Relaxed structures: amorphous SiO2/HfO2 with an oxide layer of 75% Ga and 25% Po

Each slab has the added oxide between SiO2 below and HfO2 above. Learned potentials melted, quenched and relaxed it. DFT then relaxed only its middle, for up to 12 steps.

A slab (Ga6Hf24O109Po2Si24), relaxed in r2SCAN:
165
Lattice="10.5 0 0 0 10.5 0 0 0 29" pbc="T T F"
O 8.064 9.692 5.32
O 6.904 7.275 5.561
O 8.141 2.042 5.761
O 1.685 6.778 5.831
O 9.667 7.594 5.835
O 1.143 9.414 5.825
O 4.306 6.373 5.957
Si 8.178 8.204 6.025
O 1.596 1.596 6.139
O 2.412 4.269 6.199
Si 8.206 0.493 6.315
Si 0.683 7.931 6.359
O 10.346 3.455 6.514
Si 2.838 5.842 6.485
Si 5.647 7.048 6.613
Si 0.858 0.258 6.707
O 9.749 0.4 6.829
Si 1.409 3.101 6.772
Si 8.802 3.103 6.838
O 8.108 4.556 7.013
O 5.395 8.51 7.343
O 6.993 0.261 7.41
O 7.948 8.412 7.646
O 6.148 6.028 7.762
O 0.767 7.976 7.989
O 2.857 6.079 8.079
Si 6.639 9.309 8.078
O 8.52 2.298 8.234
O 1.36 10.481 8.23
Si 7.375 5.182 8.33
O 1.627 2.932 8.359
O 8.538 6.029 9.102
Si 0.899 9.18 9.08
O 6.852 3.969 9.264
Si 7.683 2.618 9.601
Si 2.871 5.8 9.698
O 6.473 9.409 9.695
O 9.955 9.559 9.671
Si 1.872 3.101 9.935
O 6.694 1.433 10.048
O 3.048 4.205 9.998
O 2.013 8.904 10.197
O 4.212 6.498 10.312
O 1.533 6.258 10.517
O 2.317 1.731 10.694
O 0.521 3.582 10.673
Si 8.393 6.392 10.672
Si 6.78 0.03 10.846
O 8.591 2.842 10.919
O 6.809 6.376 10.87
O 8.926 7.788 11.242
Si 9.464 9.285 11.168
O 9.272 5.348 11.535
Si 5.33 6.277 11.458
O 8.286 10.326 11.506
Si 9.718 3.772 11.599
Si 1.845 9.071 11.779
O 0.289 9.397 12.107
O 5.877 0.029 12.179
Si 2.637 1.329 12.229
O 5.187 4.93 12.283
O 2.898 10.194 12.291
Ga 1.422 6.063 12.357
O 5.264 7.58 12.478
O 2.305 7.751 12.614
O 3.884 2.152 12.8
O 2.29 4.569 12.811
O 1.28 1.428 13.144
O 9.91 3.569 13.169
Hf 3.956 4.016 13.533
Po 4.078 8.151 13.942
Hf 6.41 0.751 13.986
O 0.496 6.262 14.09
O 7.139 2.521 14.37
Ga 9.849 4.793 14.505
O 3.556 6.2 14.528
Si 0.884 0.85 14.598
O 10.489 10.01 14.729
O 4.938 1.022 15.113
O 5.649 4.624 15.127
O 7.267 9.998 15.275
O 2.309 0.572 15.388
O 0.115 2.003 15.427
O 3.294 3.458 15.37
O 5.507 7.731 15.417
Si 6.976 3.711 15.49
O 8.326 4.588 15.483
Ga 1.873 6.083 15.584
O 8.732 7.449 15.612
O 1.956 8.098 15.558
O 0.746 4.507 15.876
Hf 10.35 8.507 16.021
Ga 4.816 6.002 16.097
Hf 3.7 1.904 16.384
Ga 2.528 9.562 16.524
Si 0.535 3.05 16.577
Hf 7.224 8.075 16.648
O 6.574 2.933 16.922
Po 7.884 0.619 17.112
O 3.153 6.128 17.072
O 8.942 9.377 17.271
O 3.988 10.271 17.255
O 6.052 6.431 17.403
O 0.93 9.759 17.402
O 1.784 2.483 17.456
O 9.764 3.075 17.536
O 0.579 6.803 17.558
O 6.49 9.829 17.862
O 4.191 2.717 18.218
O 8.164 7.163 18.546
Hf 2.192 6.575 18.844
O 7.853 1.698 19.015
Hf 6.105 2.937 19.009
Ga 9.818 6.631 18.997
O 2.873 8.515 19.074
Hf 4.657 9.884 19.119
O 7.687 4.384 19.168
Hf 6.529 6.271 19.336
Hf 2.471 2.733 19.378
Hf 9.225 3.14 19.379
O 2.504 4.7 19.384
Hf 1.251 9.978 19.354
O 2.876 0.656 19.474
O 0.287 1.379 19.744
O 10.273 4.925 19.734
O 5.42 1.141 19.821
O 5.322 4.685 19.802
O 0.268 8.098 19.784
O 5.467 8.058 19.756
O 1.51 2.938 21.423
O 6.765 2.934 21.431
O 1.514 6.433 21.423
O 6.765 6.427 21.428
O 1.51 9.931 21.422
O 6.759 9.937 21.43
O 4.235 2.933 21.617
O 9.486 2.938 21.628
O 4.238 6.434 21.625
O 9.486 6.437 21.62
O 4.234 9.936 21.625
O 9.48 9.934 21.615
Hf 0.095 1.184 21.903
Hf 5.35 1.186 21.914
Hf 0.101 4.688 21.909
Hf 5.352 4.683 21.911
Hf 0.099 8.187 21.905
Hf 5.348 8.185 21.911
Hf 2.762 2.933 23.007
Hf 8.014 2.935 23.018
Hf 2.762 6.433 23.011
Hf 8.015 6.434 23.013
Hf 2.759 9.933 23.01
Hf 8.013 9.933 23.012
O 1.463 1.184 23.376
O 3.904 1.188 23.435
O 6.716 1.188 23.39
O 9.158 1.179 23.431
O 1.464 4.689 23.386
O 3.906 4.679 23.43
O 6.716 4.684 23.389
O 9.16 4.689 23.436
O 1.467 8.186 23.38
O 3.908 8.183 23.436
O 6.719 8.183 23.381
O 9.161 8.186 23.433

A slab (Ga6Hf24O109Po2Si24), relaxed in r2SCAN:
165
Lattice="10.5 0 0 0 10.5 0 0 0 29" pbc="T T F"
O 3.106 8.949 5.279
O 0.48 10.253 5.308
O 5.95 8.423 5.431
O 4.925 0.256 5.76
O 8.492 9.428 5.867
O 8.967 1.576 6.009
Si 4.584 9.181 5.957
Si 1.683 9.349 6.002
O 7.892 6.78 6.106
Si 9.61 0.079 6.187
Si 7.364 8.308 6.275
O 0.907 7.991 6.396
O 6.48 2.259 6.523
O 8.209 4.13 6.699
O 10.202 5.732 6.818
Si 8.014 2.541 6.931
Si 5.309 1.259 6.964
Si 8.597 5.654 7.049
O 3.987 2.076 7.332
O 2.145 10.183 7.314
Si 0.682 6.831 7.474
O 4.511 8.769 7.551
O 10.131 0.107 7.744
O 2.105 6.207 7.846
O 7.072 8.589 7.858
O 5.833 0.377 8.227
Si 1.116 0.447 8.307
O 1.533 2.036 8.293
O 8.243 2.182 8.503
Si 3.064 2.583 8.531
Si 5.747 9.278 8.497
O 3.358 4.165 8.598
O 8.265 6.064 8.599
O 0.012 7.313 8.879
Si 2.675 5.5 9.165
Si 9.107 6.99 9.629
O 1.181 10.364 9.83
O 3.651 6.59 9.865
O 3.609 2.051 9.967
Si 7.804 2.374 10.039
O 5.414 8.72 9.985
O 7.437 3.947 10.13
O 8.432 8.393 10.128
O 1.555 5.001 10.203
O 6.14 6.166 10.311
O 6.535 1.53 10.534
Si 4.945 7.238 10.588
O 9.071 2.091 10.978
Si 6.466 4.782 11.07
O 9.328 6.211 11.06
Si 4.057 2.704 11.379
O 5.161 3.903 11.418
Si 0.977 10.256 11.442
Si 8.612 8.99 11.63
Si 1.585 4.525 11.754
O 10.228 9.212 11.816
Ga 6.187 0.488 11.981
O 2.776 3.451 12.038
O 0.193 3.813 12.047
O 0.69 1.212 12.064
O 7.838 10.276 12.066
Si 10.049 2.346 12.226
O 4.77 7.368 12.161
O 2.275 9.721 12.237
O 4.559 1.436 12.277
O 7.278 5.174 12.457
Si 8.538 6.186 12.492
O 1.792 5.847 12.646
O 7.941 7.766 12.626
O 5.448 9.742 13.251
Ga 5.878 7.946 13.481
O 9.35 2.345 13.661
O 9.562 5.987 13.723
Po 0.743 7.203 13.706
Hf 3.561 10.412 13.652
O 3.646 1.554 14.69
O 5.69 6.908 14.863
Po 5.037 3.401 14.976
O 0.855 1.426 15.145
O 6.386 1.9 15.124
Si 9.853 2.019 15.202
O 1.921 6.668 15.185
O 2.846 9.541 15.233
O 8.778 0.862 15.65
O 0.045 8.6 15.908
Ga 1.869 8.27 16.107
Si 7.261 1.031 16.25
O 9.818 3.311 16.168
O 3.403 3.474 16.199
O 6.323 4.45 16.208
Hf 2.435 1.467 16.385
Ga 6.074 6.357 16.534
O 6.467 10.186 16.545
O 7.363 7.294 17.445
O 7.518 1.998 17.567
O 1.12 0.325 17.696
O 3.793 0.597 17.692
O 1.588 2.803 17.765
O 4.763 5.73 17.819
Hf 10.248 9.329 17.795
O 1.432 5.371 17.907
O 1.858 8.325 17.912
Hf 10.286 4.077 17.976
O 8.441 4.924 18.024
O 4.877 8.46 18.092
Ga 6.664 9.1 18.111
O 4.901 3.018 18.155
O 8.424 9.952 18.174
Hf 6.701 3.849 18.343
Hf 3.176 4.122 18.285
Ga 3.34 9.332 18.589
O 10.05 7.703 18.995
O 9.927 2.498 19.192
Hf 8.294 6.569 19.335
Hf 8.259 1.127 19.413
Hf 1.274 1.429 19.441
Hf 4.757 1.457 19.44
Hf 1.417 6.711 19.452
Hf 4.925 6.902 19.522
O 6.387 0.04 19.663
O 3.022 2.631 19.753
O 6.559 5.287 19.829
O 6.762 7.86 19.778
O 10.192 0.036 19.876
O 3.022 0.067 19.941
O 6.748 2.54 19.85
O 3.126 5.341 19.89
O 10.19 5.31 19.869
O 3.133 7.832 19.891
O 1.339 1.163 21.533
O 4.84 1.163 21.537
O 8.341 1.164 21.536
O 1.341 6.415 21.542
O 4.84 6.411 21.54
O 8.344 6.415 21.539
O 1.344 3.887 21.732
O 4.843 3.884 21.733
O 8.344 3.888 21.736
O 1.344 9.136 21.735
O 4.844 9.134 21.731
O 8.342 9.136 21.733
Hf 3.094 5.001 22.022
Hf 6.593 4.999 22.021
Hf 10.093 5.002 22.024
Hf 3.094 10.248 22.017
Hf 6.594 10.25 22.02
Hf 10.092 10.25 22.018
Hf 1.343 2.412 23.119
Hf 4.842 2.412 23.123
Hf 8.343 2.412 23.122
Hf 1.342 7.665 23.127
Hf 4.843 7.663 23.123
Hf 8.342 7.664 23.124
O 3.092 1.117 23.487
O 6.593 1.116 23.494
O 10.092 1.117 23.489
O 3.093 3.558 23.547
O 6.591 3.558 23.548
O 10.095 3.558 23.546
O 3.094 6.367 23.495
O 6.593 6.367 23.493
O 10.092 6.369 23.498
O 3.094 8.809 23.547
O 6.591 8.809 23.547
O 10.092 8.811 23.546

A slab (Ga6Hf24O109Po2Si24), relaxed in r2SCAN:
165
Lattice="10.5 0 0 0 10.5 0 0 0 29" pbc="T T F"
O 5.563 3.87 5.288
O 8.309 4.967 5.303
O 2.836 3.386 5.523
O 0.028 6.51 5.562
O 0.514 9.245 5.678
O 0.252 3.848 5.786
O 1.137 1.319 5.98
Si 7.028 4.199 5.99
Si 9.777 5.136 6.024
O 6.629 0.207 6.183
O 9.182 0.542 6.202
O 7.637 2.713 6.199
Si 4.324 3.213 6.165
O 4.456 1.588 6.293
Si 1.472 2.885 6.259
O 4.326 9.26 6.342
Si 0.607 7.782 6.392
Si 0.201 0.11 6.513
Si 5.103 0.162 6.735
Si 7.81 1.194 6.698
O 2.194 7.564 6.71
O 6.644 5.121 7.285
Si 3.623 8.075 7.281
O 4.559 6.758 7.494
O 4.365 4.037 7.587
O 9.522 5.233 7.612
O 10.154 7.907 7.715
O 1.792 2.909 7.851
Si 5.218 5.362 8.053
O 0.399 10.289 8.134
O 5.194 0.178 8.342
O 7.838 1.337 8.3
O 3.38 8.829 8.706
Si 10.381 8.952 8.947
Si 9.289 4.873 9.143
Si 1.565 3.582 9.314
O 8.023 3.87 9.306
Si 4.162 10.056 9.426
O 0.103 4.092 9.502
Si 7.919 2.267 9.625
O 2.629 4.769 9.701
O 5.212 5.246 9.659
O 3.187 0.77 9.776
O 9.03 9.332 9.756
O 0.772 8.069 10.022
O 9.382 6.148 10.136
O 6.604 1.928 10.519
O 1.558 2.503 10.51
O 9.21 1.987 10.568
Si 3.997 4.638 10.588
Si 2.932 1.85 10.942
O 4.065 3.033 10.946
O 4.727 9.539 10.877
Si 10.496 6.982 11.008
Si 8.9 9.259 11.377
O 7.326 9.117 11.79
O 9.565 7.899 11.947
O 4.139 5.465 11.974
O 0.957 6.164 12.028
O 9.723 10.471 12.039
Si 9.359 1.55 12.125
Si 6.501 2.178 12.128
O 2.749 1.056 12.338
O 6.399 3.785 12.35
Po 4.177 10.149 12.749
O 5.362 1.251 12.847
O 7.871 1.646 12.8
O 10.328 2.344 13.122
O 7.013 6.769 13.236
Si 7.179 8.404 13.247
Hf 5.599 5.274 13.29
Si 1.229 6.431 13.647
O 1.598 7.991 13.812
O 5.798 8.963 13.945
O 8.468 8.961 14.046
O 2.335 5.432 14.321
O 10.409 5.88 14.505
O 5.412 3.959 14.82
Ga 10.291 1.968 14.892
O 0.347 0.163 15.036
Ga 1.588 9.209 15.215
O 5.092 6.432 15.252
Po 8.63 6.206 15.431
O 3.445 9.296 15.383
O 8.152 4.288 15.523
Hf 9.061 9.837 15.701
Ga 1.871 4.549 15.84
O 8.644 1.435 15.925
O 0.673 3.125 15.933
Hf 5.179 8.456 15.87
Si 5.043 4.949 16.049
O 0.05 8.403 16.078
O 7.286 8.439 16.13
O 3.622 4.404 16.673
Hf 7.486 2.952 17.061
O 6.104 4.842 17.304
O 5.533 2.265 17.547
O 1.23 5.003 17.513
O 8.861 6.672 17.495
O 5.664 9.81 17.514
O 1.759 9.935 17.633
O 5.295 7.391 17.781
O 9.02 9.539 17.797
O 9.08 3.812 17.947
O 2.271 7.395 17.906
O 2.169 2.382 17.994
Ga 0.46 3.257 17.964
Ga 3.894 3.006 18.146
Hf 0.479 8.398 18.076
Hf 7.245 8.337 18.16
O 7.59 1.554 18.659
Ga 3.778 8.132 18.679
O 0.093 1.622 18.941
Hf 5.658 0.638 19.016
Hf 2.052 0.659 19.147
Hf 9.023 5.434 19.223
Hf 9.097 0.438 19.321
Hf 5.603 5.658 19.273
Hf 1.969 5.774 19.255
O 3.936 1.535 19.42
O 0.2 6.862 19.403
O 3.881 4.31 19.494
O 7.302 6.852 19.469
O 3.789 9.63 19.64
O 0.359 4.331 19.743
O 7.223 4.367 19.728
O 0.302 9.646 19.728
O 7.24 9.685 19.697
O 3.838 6.71 19.812
O 2.044 0.265 21.343
O 5.549 0.263 21.342
O 9.047 0.267 21.343
O 2.053 5.515 21.356
O 5.552 5.515 21.356
O 9.055 5.52 21.362
O 2.048 2.989 21.547
O 5.551 2.988 21.544
O 2.053 8.236 21.54
O 5.551 8.234 21.54
O 9.052 8.238 21.548
O 9.051 2.992 21.551
Hf 0.301 4.106 21.844
Hf 3.801 4.104 21.836
Hf 7.3 4.106 21.841
Hf 0.303 9.354 21.824
Hf 3.802 9.352 21.822
Hf 7.3 9.351 21.826
Hf 2.047 1.514 22.931
Hf 5.549 1.514 22.929
Hf 9.048 1.514 22.932
Hf 2.054 6.769 22.938
Hf 5.552 6.767 22.939
Hf 9.054 6.771 22.944
O 0.296 0.219 23.299
O 3.799 0.221 23.294
O 7.297 0.219 23.299
O 0.309 5.473 23.319
O 3.804 5.472 23.311
O 7.302 5.472 23.316
O 0.298 2.66 23.365
O 3.799 2.661 23.36
O 7.297 2.661 23.363
O 0.306 7.917 23.358
O 3.802 7.917 23.359
O 7.3 7.915 23.36

A slab (Ga6Hf24O109Po2Si24), relaxed in r2SCAN:
165
Lattice="10.5 0 0 0 10.5 0 0 0 29" pbc="T T F"
O 8.124 0.929 5.387
O 7.974 6.078 5.531
O 9.106 3.44 5.588
O 7.489 8.835 5.604
O 5.513 0.102 5.7
O 0.269 1.223 5.659
Si 9.298 1.867 6.025
Si 7.098 10.354 6.049
O 2.879 0.58 6.199
O 4.642 2.486 6.292
Si 8.251 4.642 6.31
O 5.643 7.14 6.324
Si 7.268 7.373 6.285
O 6.774 4.021 6.51
O 4.247 4.987 6.547
O 1.047 9.253 6.464
Si 1.318 0.357 6.58
Si 4.408 0.924 6.584
O 2.831 7.26 6.643
Si 5.257 3.793 6.979
Si 4.265 6.544 6.967
Si 1.547 7.996 7.37
O 9.171 1.807 7.645
O 7.22 0.104 7.661
O 9.016 5.047 7.699
O 0.276 7.023 7.653
O 8.074 7.434 7.718
O 1.049 0.831 8.117
O 4.71 0.629 8.174
Si 9.333 6.546 8.273
O 5.75 8.758 8.477
O 5.366 3.629 8.591
O 4.401 6.579 8.589
Si 6.03 10.327 8.715
Si 10.263 1.562 8.798
O 2.059 8.61 8.778
O 0.185 3.05 9.248
O 2.837 3.448 9.151
Si 5.195 7.603 9.512
Si 4.317 3.564 9.827
O 9.69 0.554 9.935
O 9.564 6.639 9.877
Si 1.508 3.386 10.116
O 6.233 0.142 10.298
O 6.423 6.984 10.348
Si 2.534 8.641 10.313
O 4.003 7.987 10.564
O 4.597 2.186 10.676
O 1.705 2.017 10.948
O 4.378 4.747 10.921
O 2.824 10.12 10.907
O 1.34 7.818 11.035
O 1.302 4.651 11.08
Si 10.308 7.354 11.143
Si 5.878 1.435 11.249
O 7.161 2.422 11.192
O 9.389 8.736 11.324
Si 9.725 10.334 11.382
Si 2.028 0.718 11.783
O 9.567 3.159 12.01
O 0.643 10.435 12.101
O 8.633 0.594 12.304
Si 8.363 2.212 12.258
Po 7.114 7.292 12.263
O 10.048 6.39 12.44
O 6.991 5.223 12.541
Ga 0.236 4.435 12.6
Hf 4.154 5.732 12.627
O 5.675 1.031 12.839
O 5.292 7.354 12.991
O 2.675 1.195 13.18
O 2.558 6.612 13.21
O 1.45 3.588 13.713
O 7.643 2.463 13.764
Si 6.414 1.41 14.238
Si 1.774 2.104 14.245
O 4.639 4.745 14.256
O 9.501 4.802 14.277
O 7.852 6.907 14.413
Po 7.499 4.836 14.495
Ga 9.794 6.757 14.504
O 0.488 8.158 14.466
O 0.497 1.113 14.554
Ga 2.291 7.633 14.65
O 7.01 0 14.845
O 5.774 2.197 15.476
O 2.601 2.189 15.626
Hf 0.659 9.996 15.651
O 2.486 9.141 15.763
Ga 3.863 4.961 15.876
O 3.12 6.688 16.033
O 9.203 9.526 16.035
Si 7.807 10.293 16.226
O 9.725 6.587 16.34
O 7.841 1.165 17.113
O 5.261 4.53 17.114
O 0.782 0.761 17.253
O 2.818 4.348 17.263
Hf 6.003 2.644 17.43
O 7.245 9.266 17.409
Hf 2.166 2.401 17.541
O 7.851 3.703 17.643
O 0.375 3.481 17.702
Hf 9.187 7.768 17.728
Hf 2.749 8.002 17.688
O 0.674 8.681 17.67
O 4.372 9.367 17.705
O 4.16 1.975 17.904
Ga 9.318 2.639 18.164
O 7.251 6.859 18.186
Ga 5.82 8.109 18.203
O 4.464 6.901 18.466
O 2.062 6.381 18.769
Hf 4.008 4.999 18.885
O 9.575 6.278 19.027
Hf 4.168 0.273 19.144
O 6.113 1.277 19.118
Hf 0.705 5.014 19.091
Hf 7.728 5.132 19.124
Hf 0.686 10.28 19.059
Hf 7.679 0.052 19.175
O 2.276 1.103 19.224
O 9.439 1.135 19.2
O 5.884 4.162 19.528
O 2.472 9.139 19.525
O 9.295 9.121 19.485
O 2.393 3.847 19.623
O 9.342 3.879 19.676
O 6.026 9.212 19.674
O 0.658 5.084 21.237
O 4.155 5.092 21.235
O 7.654 5.093 21.237
O 0.654 10.334 21.233
O 4.154 10.341 21.23
O 7.654 10.341 21.232
O 0.656 2.558 21.427
O 4.155 2.566 21.43
O 7.658 2.567 21.425
O 0.655 7.808 21.418
O 4.156 7.815 21.432
O 7.654 7.815 21.43
Hf 2.405 3.679 21.72
Hf 5.906 3.684 21.715
Hf 9.409 3.681 21.719
Hf 2.404 8.928 21.711
Hf 5.904 8.931 21.717
Hf 9.406 8.93 21.713
Hf 0.654 1.09 22.818
Hf 4.154 1.093 22.816
Hf 7.655 1.097 22.814
Hf 0.655 6.345 22.817
Hf 4.154 6.343 22.821
Hf 7.654 6.347 22.822
O 2.403 2.24 23.248
O 5.907 2.244 23.24
O 9.405 2.243 23.245
O 2.408 5.051 23.191
O 5.903 5.053 23.189
O 9.405 5.053 23.19
O 2.4 7.493 23.243
O 5.905 7.494 23.249
O 9.409 7.495 23.241
O 2.404 10.298 23.183
O 5.902 10.303 23.187
O 9.404 10.3 23.185

A slab (Ga6Hf24O109Po2Si24), relaxed in r2SCAN:
165
Lattice="10.5 0 0 0 10.5 0 0 0 29" pbc="T T F"
O 7.371 4.934 5.324
O 4.651 5.591 5.296
O 2.756 3.813 5.532
O 6.246 7.569 5.511
O 1.428 1.684 5.571
O 9.384 2.866 5.566
O 9.777 0.232 5.836
Si 6.162 5.963 5.813
O 4.251 1.66 5.998
Si 10.389 1.69 6.14
Si 3.29 5.213 6.115
O 2.093 6.323 6.127
O 6.211 10.37 6.137
Si 2.782 2.344 6.22
O 6.855 2.518 6.176
Si 8.045 3.649 6.152
O 8.3 8.687 6.284
O 0.492 8.458 6.474
Si 6.706 8.83 6.457
Si 5.757 1.38 6.611
Si 9.676 9.382 6.719
Si 1.117 7.121 7.166
O 6.214 5.723 7.419
O 8.59 4.231 7.592
O 3.717 4.89 7.645
O 10.267 6.33 7.652
O 10.495 1.789 7.771
O 2.528 2.356 7.839
O 6.161 8.542 7.954
O 5.701 1.542 8.224
O 9.468 9.701 8.29
Si 9.78 4.975 8.418
O 2.06 7.514 8.437
O 0.676 4.146 8.456
Si 5.046 5.304 8.45
Si 1.121 2.605 8.613
O 5.491 4.004 9.309
O 4.828 6.652 9.324
Si 6.034 7.76 9.395
Si 5.684 2.413 9.581
Si 9.864 9.618 9.816
O 9.377 5.48 9.893
O 7.254 6.843 9.982
Si 1.896 8.101 9.962
O 0.956 9.454 9.969
O 7.142 2.127 10.195
O 1.149 2.181 10.162
O 9.251 0.407 10.526
O 9.21 8.314 10.478
O 5.762 8.859 10.544
O 4.567 1.908 10.634
Si 8.722 6.787 10.65
O 3.222 8.687 10.655
O 1.225 6.95 10.823
Si 8.312 1.577 11.116
O 9.297 2.851 11.266
Si 0.393 2.693 11.51
Si 4.522 8.89 11.599
O 1.01 4.062 12.044
Ga 0.492 5.762 11.964
Si 4.452 1.482 12.203
O 9.234 6.473 12.176
O 4.555 10.352 12.302
O 7.67 0.955 12.46
O 4.56 7.657 12.643
O 0.406 1.55 12.691
O 2.963 1.805 12.763
O 5.477 2.333 13.091
O 1.266 6.505 13.477
Po 0.268 8.461 13.545
Si 7.668 0.079 13.786
O 6.649 9.353 13.924
O 9.212 9.998 14.021
Ga 4.588 6.759 14.15
Po 1.621 1.593 14.254
Ga 6.113 3.502 14.302
O 7.923 3.544 14.305
O 1.321 10.072 14.539
O 5.144 5.099 14.656
O 7.478 0.881 15.228
O 10.245 4.519 15.152
O 10.015 1.952 15.332
O 3.001 7.131 15.278
O 10.461 7.61 15.287
Si 9.113 3.39 15.379
Hf 1.301 5.692 15.409
O 2.627 4.262 15.737
O 5.309 7.736 15.684
Ga 6.632 8.999 15.732
O 5.453 2.911 15.988
Hf 9.443 0.108 16.068
O 8.362 8.79 16.256
Ga 4.292 4.35 16.468
Si 3.913 7.556 16.561
O 8.471 3.393 16.883
Hf 6.454 1.535 17.083
O 5.915 10.036 17.08
O 0.239 9.589 17.201
O 0.884 6.342 17.271
O 4.172 6.16 17.358
Hf 9.772 7.748 17.359
O 8.368 0.742 17.613
O 3.492 8.685 17.608
O 8.629 5.967 17.899
O 1.42 1.183 18.273
O 4.613 1.166 18.272
Ga 9.318 4.173 18.349
O 4.656 4.058 18.393
O 0.754 4.097 18.53
O 6.776 2.339 18.946
O 8.622 8.399 18.921
Hf 4.9 9.647 18.887
Hf 1.243 9.823 19.006
O 5.81 7.691 19.134
O 0.66 7.91 19.129
Hf 4.756 5.946 19.336
Hf 1.087 5.981 19.329
Hf 8.253 1.06 19.573
O 9.402 2.738 19.591
Hf 7.875 6.792 19.588
Hf 1.019 2.408 19.663
Hf 4.718 2.503 19.672
O 3.082 9.989 19.939
O 10.127 0.128 20.015
O 6.469 5.229 20.043
O 2.916 5.62 20.023
O 6.456 10.426 20.022
O 9.732 5.515 20.06
O 2.873 2.824 20.157
O 1.181 1.295 21.665
O 4.675 1.293 21.659
O 8.184 1.296 21.657
O 1.181 6.543 21.661
O 4.678 6.544 21.661
O 8.182 6.547 21.659
O 1.179 4.021 21.855
O 4.676 4.023 21.85
O 8.178 4.025 21.852
O 1.181 9.27 21.853
O 4.677 9.272 21.857
O 8.181 9.276 21.853
Hf 2.928 5.142 22.146
Hf 6.428 5.141 22.144
Hf 9.928 5.141 22.145
Hf 6.429 10.39 22.144
Hf 9.932 10.392 22.146
Hf 2.929 10.391 22.15
Hf 1.178 2.557 23.247
Hf 4.677 2.556 23.24
Hf 8.178 2.555 23.239
Hf 1.179 7.806 23.244
Hf 4.679 7.805 23.245
Hf 8.18 7.808 23.241
O 2.93 1.268 23.619
O 6.43 1.266 23.61
O 9.929 1.267 23.616
O 2.928 6.516 23.616
O 6.43 6.517 23.613
O 9.929 6.518 23.613
O 2.929 3.709 23.672
O 6.426 3.706 23.666
O 9.926 3.708 23.67
O 2.927 8.958 23.677
O 6.429 8.957 23.67
O 9.929 8.96 23.671
